Relaxed structures: GaAs0.125Sb0.875/Al0.3125Ga0.6875As0.125Sb0.875 on InAs(001)

Each layer is strained to the substrate's lattice, and an alloy is one quasirandom cell.

A superlattice of the two layers (Al9As7Ga39Sb41), relaxed in r2SCAN:
96
Lattice="8.6069 0 0 0 8.6069 0 0 0 36.2249" pbc="T T T"
Ga 4.3 4.411 0.684
Ga 8.606 4.287 0.81
Ga 4.221 8.517 0.761
Ga 0.104 0.012 0.879
Sb 2.192 4.313 2.264
Sb 6.411 4.304 2.27
As 2.2 8.602 2.261
Sb 6.426 8.6 2.263
Ga 2.264 2.062 3.726
Ga 2.168 6.553 3.687
Ga 6.322 2.14 3.804
Ga 6.451 6.458 3.77
Sb 0.004 2.133 5.191
As 4.28 2.13 5.237
Sb 0.021 6.474 5.238
Sb 4.29 6.468 5.254
Ga 4.3 0.098 6.692
Ga 4.288 4.198 6.673
Ga 0.011 4.29 6.729
Ga 8.606 0.014 6.758
Sb 6.439 0.024 8.25
Sb 2.161 4.28 8.246
Sb 2.163 0.019 8.251
Sb 6.442 4.281 8.254
Ga 6.458 2.134 9.818
Ga 2.148 2.151 9.787
Ga 2.164 6.451 9.761
Ga 6.436 6.475 9.782
Sb 0.019 2.135 11.328
Sb 4.284 2.135 11.323
Sb 0.014 6.473 11.322
Sb 4.283 6.472 11.324
Ga 0.002 4.291 12.83
Ga 4.3 4.301 12.811
Ga 0.102 0.016 12.912
Ga 4.202 0.004 12.894
Sb 6.443 0.017 14.34
Sb 2.165 4.29 14.342
Sb 6.44 4.278 14.344
As 2.167 0.023 14.354
Ga 2.16 6.551 15.743
Ga 2.229 2.069 15.844
Ga 6.453 6.455 15.814
Ga 6.363 2.141 15.916
As 4.286 2.132 17.302
Sb 0.017 6.469 17.299
Sb 4.291 6.47 17.298
Sb 0.005 2.142 17.358
Ga 4.303 0.096 18.747
Ga 4.29 4.204 18.725
Ga 0.011 4.332 18.849
Al 8.605 8.582 18.886
Sb 2.193 4.31 20.333
Sb 6.414 4.312 20.342
Sb 2.204 8.599 20.35
Sb 6.4 8.606 20.355
Al 6.443 2.145 21.892
Al 2.163 2.157 21.858
Al 2.291 6.449 21.917
Ga 6.323 6.472 21.926
Sb 0.007 6.467 23.344
Sb 0.018 2.132 23.405
Sb 4.285 2.146 23.422
As 4.287 6.471 23.407
Ga 4.298 4.407 24.816
Ga 8.605 4.318 24.871
Al 4.204 8.503 24.891
Ga 0.096 8.584 24.949
Sb 2.162 4.326 26.364
Sb 6.439 4.324 26.367
As 2.165 8.58 26.362
Sb 6.452 8.586 26.365
Ga 2.169 2.057 27.794
Ga 2.152 6.547 27.824
Ga 6.444 2.147 27.875
Ga 6.461 6.459 27.903
Sb 0.017 2.143 29.385
Sb 4.291 2.133 29.39
Sb 0.02 6.465 29.386
Sb 4.29 6.474 29.387
Ga 0.015 4.322 30.924
Ga 4.291 4.309 30.903
Ga 4.304 8.603 30.934
Al 0 8.59 30.952
Sb 2.167 4.33 32.464
Sb 6.442 4.333 32.47
Sb 2.171 8.579 32.478
Sb 6.435 8.583 32.482
Al 6.453 2.144 33.993
Al 2.158 2.156 33.96
Al 2.258 6.452 34.072
Ga 6.366 6.473 34.082
Sb 0.02 2.135 35.519
Sb 4.287 2.146 35.512
Sb 0.012 6.467 35.549
As 4.294 6.474 35.506
